Relaxed point defects in CaSiO3 (Pm-3m)

Each is one defect in a periodic cell, named by the atoms that it adds and removes. Nearby atoms may have rearranged, and its site needn't be the most stable one. Unless it was free, the lattice is the bulk crystal's, which may come from another functional.

One interstitial Na atom (Ca16NaO48Si16, charge +1), loosely relaxed in r2SCAN:
81
Lattice="7.1417 7.1417 0 7.1417 0 -7.1417 0 7.1417 -7.1417" pbc="T T T"
O 8.742 8.744 -14.274
Ca 10.714 10.717 -14.278
Na 7.146 7.149 -13.044
Si 8.951 8.95 -12.458
Si 12.477 12.482 -12.456
O 7.141 5.278 -12.284
O 5.293 7.139 -12.268
O 8.995 7.138 -12.265
O 7.145 9.013 -12.276
Ca 7.141 3.576 -10.707
O 12.381 9.048 -10.747
O 9.047 9.054 -10.678
Ca 7.142 10.714 -10.705
Ca 10.714 10.717 -10.736
O 9.045 12.382 -10.74
O 12.386 12.381 -10.67
Ca 7.143 7.144 -10.534
O 7.144 5.359 -8.987
O 5.327 7.147 -8.993
O 8.958 7.147 -8.997
O 7.14 8.931 -8.991
Si 12.453 8.974 -8.979
Si 8.974 12.455 -8.976
Si 5.35 5.349 -8.906
Si 8.939 5.35 -8.909
Si 5.345 8.938 -8.909
Si 8.935 8.939 -8.908
O 5.367 3.559 -8.809
O 8.916 3.559 -8.806
O 3.563 5.337 -8.813
O 10.725 5.337 -8.812
O 3.557 8.952 -8.809
O 10.723 8.952 -8.809
O 5.365 10.722 -8.809
O 8.919 10.723 -8.806
O 5.545 1.601 -7.136
Ca 7.141 3.54 -7.121
Ca 3.573 3.574 -7.136
O 5.431 5.436 -7.143
O 8.855 5.437 -7.146
O 1.605 5.543 -7.149
O 12.679 5.543 -7.146
Ca 3.538 7.144 -7.141
Ca 7.142 7.143 -7.135
Ca 10.745 7.144 -7.139
O 5.433 8.854 -7.141
O 8.851 8.85 -7.139
Ca 7.141 10.748 -7.123
O 5.331 3.566 -5.469
O 8.955 3.566 -5.474
O 3.56 5.36 -5.467
O 10.723 5.359 -5.467
O 3.563 8.929 -5.472
O 10.727 8.929 -5.472
O 5.331 10.731 -5.47
O 8.954 10.73 -5.474
Si 5.345 5.348 -5.376
Si 8.938 5.349 -5.378
Si 5.348 8.942 -5.379
Si 8.941 8.941 -5.378
Si 5.339 1.809 -5.32
Si 1.806 5.34 -5.317
O 7.142 5.329 -5.287
O 5.355 7.142 -5.287
O 8.931 7.142 -5.286
O 7.145 8.96 -5.286
Ca 7.144 7.144 -3.735
O 1.905 1.911 -3.603
Ca 3.575 3.575 -3.595
O 5.241 5.245 -3.595
Ca 3.575 7.145 -3.575
Ca 10.71 7.145 -3.576
O 5.24 1.906 -3.539
O 1.899 5.233 -3.532
O 7.144 5.334 -2.003
O 5.314 7.15 -1.995
O 8.971 7.15 -1.998
O 7.139 8.953 -2.005
Si 1.828 1.83 -1.835
Si 5.315 5.314 -1.829
Ca 7.146 7.142 -0.8

One interstitial Na atom (Ca16NaO48Si16, charge -1), loosely relaxed in r2SCAN:
81
Lattice="7.1417 7.1417 0 7.1417 0 -7.1417 0 7.1417 -7.1417" pbc="T T T"
Na 7.549 7.51 -13.018
O 5.465 7.162 -12.555
Si 12.55 12.564 -12.509
O 7.157 5.296 -12.395
O 12.476 10.799 -12.449
Si 9.177 9.152 -12.304
O 9.052 6.836 -11.992
Ca 7.119 3.607 -10.682
O 5.309 5.487 -10.674
O 12.304 8.936 -10.744
Ca 7.19 10.738 -10.651
Ca 10.851 10.845 -10.686
O 9.054 12.314 -10.713
Ca 10.699 14.244 -10.727
Ca 7.126 7.178 -10.599
O 9.177 9.219 -10.576
O 9.041 7.139 -9.097
O 7.16 8.88 -9.065
O 5.42 3.609 -9.009
O 7.16 5.469 -9
O 12.356 7.113 -9.017
Si 12.475 8.994 -8.984
Si 8.973 12.492 -8.951
Si 8.921 5.307 -8.918
Si 5.386 5.387 -8.875
Si 5.324 8.911 -8.895
Si 8.967 8.954 -8.881
O 3.592 5.325 -8.816
O 5.299 7.148 -8.751
O 8.814 3.556 -8.697
O 3.551 8.999 -8.732
O 10.741 9.017 -8.733
O 8.877 10.752 -8.696
O 5.551 1.785 -7.217
O 1.62 5.608 -7.183
Ca 7.111 7.116 -7.161
Ca 10.757 7.136 -7.211
O 5.464 12.492 -7.2
Ca 3.637 3.598 -7.146
O 5.508 5.232 -7.144
O 8.893 5.535 -7.144
Ca 3.371 7.225 -7.069
O 8.8 8.762 -7.137
O 5.541 9.057 -7.145
Ca 3.638 10.752 -7.142
Ca 7.163 10.794 -7.125
Ca 7.24 3.408 -6.969
O 9.003 10.697 -5.567
O 9.136 3.718 -5.478
O 3.595 5.375 -5.534
O 10.696 8.798 -5.515
O 3.722 8.97 -5.5
Si 5.332 5.314 -5.405
Si 8.966 5.41 -5.362
O 10.774 5.528 -5.431
O 5.435 7.141 -5.438
Si 8.934 8.93 -5.375
Si 5.417 8.976 -5.373
Si 5.268 1.802 -5.292
O 5.12 3.567 -5.335
O 7.146 5.239 -5.272
Si 1.838 5.26 -5.252
O 8.827 7.145 -5.202
O 7.154 9.016 -5.22
O 6.856 2.039 -5.013
Ca 7.061 7.093 -3.702
O 1.951 1.962 -3.607
O 5.234 5.366 -3.623
Ca 3.629 7.142 -3.588
O 5.066 1.658 -3.48
Ca 3.636 3.543 -3.525
O 1.865 4.936 -3.49
O 7.061 8.863 -2.16
O 8.944 7.086 -2.118
O 7.1 5.36 -2
Si 1.775 1.81 -1.884
O 5.405 3.557 -1.863
Si 5.31 5.302 -1.855
O 3.57 5.241 -1.714
Ca 7.043 7.105 -0.719
O 1.469 1.484 -0.314
